Relaxed surfaces of PdPt3Pb4 (P-3m1)

Miller indices refer to the conventional cell with roughly a = 4.3 Å, c = 11.0 Å. A slab's termination, or an adsorbate's site, needn't be the most stable one. Unless it was free, the lattice is the bulk crystal's, which may come from another functional.

A (11-20) slab with H added as an adsorbate (1 H, 16 Pb, 4 Pd and 12 Pt atoms), relaxed in RPBE with the first 16 atoms held:
33
Lattice="7.6615 0 0 0 11.2231 0 0 0 21.0551" pbc="T T F"
Pb 5.246 4.203 5.72
Pb 2.416 7.02 5.72
Pb 2.42 1.472 5.836
Pb 5.241 9.751 5.836
Pd 0 0 6.265
Pt 0.009 2.837 6.335
Pt 0 5.612 6.329
Pt 7.653 8.386 6.335
Pt 3.831 5.612 7.789
Pd 3.831 0 7.916
Pt 3.866 2.824 7.889
Pt 3.796 8.399 7.889
Pb 6.357 1.402 8.32
Pb 1.304 9.821 8.32
Pb 1.342 4.22 8.366
Pb 6.32 7.004 8.366
Pb 2.546 1.356 10.243
Pb 5.19 4.219 10.161
Pb 2.523 7.041 10.212
Pb 5.136 9.815 10.293
Pt 0.057 2.807 10.639
Pt 0.048 5.592 10.726
Pt 7.637 8.387 10.657
Pd 0.005 11.213 10.659
Pt 3.855 2.826 12.175
Pt 3.843 5.611 12.181
Pd 3.867 0.023 12.419
Pt 3.887 8.359 12.388
Pb 6.286 1.521 12.724
Pb 1.357 9.718 12.73
Pb 1.445 4.181 12.821
Pb 6.304 6.917 12.826
H 4.296 9.728 13.311

A (11-20) slab with H added as an adsorbate (1 H, 16 Pb, 4 Pd and 12 Pt atoms), relaxed in RPBE with the first 16 atoms held:
33
Lattice="7.6615 0 0 0 11.2231 0 0 0 21.0551" pbc="T T F"
Pb 5.246 4.203 5.72
Pb 2.416 7.02 5.72
Pb 2.42 1.472 5.836
Pb 5.241 9.751 5.836
Pd 0 0 6.265
Pt 0.009 2.837 6.335
Pt 0 5.612 6.329
Pt 7.653 8.386 6.335
Pt 3.831 5.612 7.789
Pd 3.831 0 7.916
Pt 3.866 2.824 7.889
Pt 3.796 8.399 7.889
Pb 6.357 1.402 8.32
Pb 1.304 9.821 8.32
Pb 1.342 4.22 8.366
Pb 6.32 7.004 8.366
Pb 2.502 1.404 10.198
Pb 5.136 4.263 10.207
Pb 2.5 6.999 10.263
Pb 5.107 9.779 10.253
Pd 7.624 -0.001 10.622
Pt 7.649 2.815 10.629
Pt 7.628 8.404 10.661
Pt 7.661 5.603 10.76
Pd 3.802 -0.001 12.236
Pt 3.815 2.834 12.181
Pt 3.763 5.561 12.397
Pt 3.761 8.435 12.365
Pb 6.213 1.463 12.706
Pb 1.346 9.833 12.729
Pb 1.343 4.104 12.833
Pb 6.283 7.027 12.81
H 3.321 6.996 13.282

A (11-20) slab with S added as an adsorbate (16 Pb, 4 Pd, 12 Pt and 1 S atoms), relaxed in RPBE with the first 16 atoms held:
33
Lattice="7.6615 0 0 0 11.2231 0 0 0 21.0551" pbc="T T F"
Pb 5.246 4.203 5.72
Pb 2.416 7.02 5.72
Pb 2.42 1.472 5.836
Pb 5.241 9.751 5.836
Pd 0 0 6.265
Pt 0.009 2.837 6.335
Pt 0 5.612 6.329
Pt 7.653 8.386 6.335
Pt 3.831 5.612 7.789
Pd 3.831 0 7.916
Pt 3.866 2.824 7.889
Pt 3.796 8.399 7.889
Pb 6.357 1.402 8.32
Pb 1.304 9.821 8.32
Pb 1.342 4.22 8.366
Pb 6.32 7.004 8.366
Pb 5.228 4.229 10.144
Pb 2.567 1.366 10.21
Pb 2.547 7.06 10.211
Pb 5.103 9.771 10.339
Pd 0.005 0.01 10.596
Pt 0.097 2.815 10.635
Pt 7.647 8.391 10.605
Pt 0.079 5.617 10.745
Pt 3.863 2.845 12.146
Pt 3.846 5.585 12.168
Pd 3.864 0.07 12.404
Pt 3.839 8.306 12.436
Pb 6.282 1.574 12.74
Pb 1.441 4.173 12.842
Pb 6.267 6.897 12.836
Pb 0.703 9.79 12.994
S 3.226 9.787 14.07

A (11-20) slab (16 Pb, 4 Pd and 12 Pt atoms), relaxed in RPBE with the first 16 atoms held:
32
Lattice="7.6615 0 0 0 11.2231 0 0 0 21.0551" pbc="T T F"
Pb 5.246 4.203 5.72
Pb 2.416 7.02 5.72
Pb 2.42 1.472 5.836
Pb 5.241 9.751 5.836
Pd 0 0 6.265
Pt 0.009 2.837 6.335
Pt 0 5.612 6.329
Pt 7.653 8.386 6.335
Pt 3.831 5.612 7.789
Pd 3.831 0 7.916
Pt 3.866 2.824 7.889
Pt 3.796 8.399 7.889
Pb 6.357 1.402 8.32
Pb 1.304 9.821 8.32
Pb 1.342 4.22 8.366
Pb 6.32 7.004 8.366
Pb 2.521 1.394 10.235
Pb 5.166 4.217 10.192
Pb 2.485 7 10.191
Pb 5.13 9.821 10.248
Pt 0.027 2.813 10.655
Pt 7.621 8.396 10.667
Pd 0.002 11.214 10.657
Pt 7.654 5.607 10.761
Pt 3.834 2.83 12.217
Pt 3.822 5.606 12.226
Pt 3.81 8.381 12.224
Pd 3.805 11.219 12.293
Pb 6.24 1.46 12.709
Pb 1.395 9.73 12.737
Pb 1.406 4.193 12.822
Pb 6.241 7.016 12.832
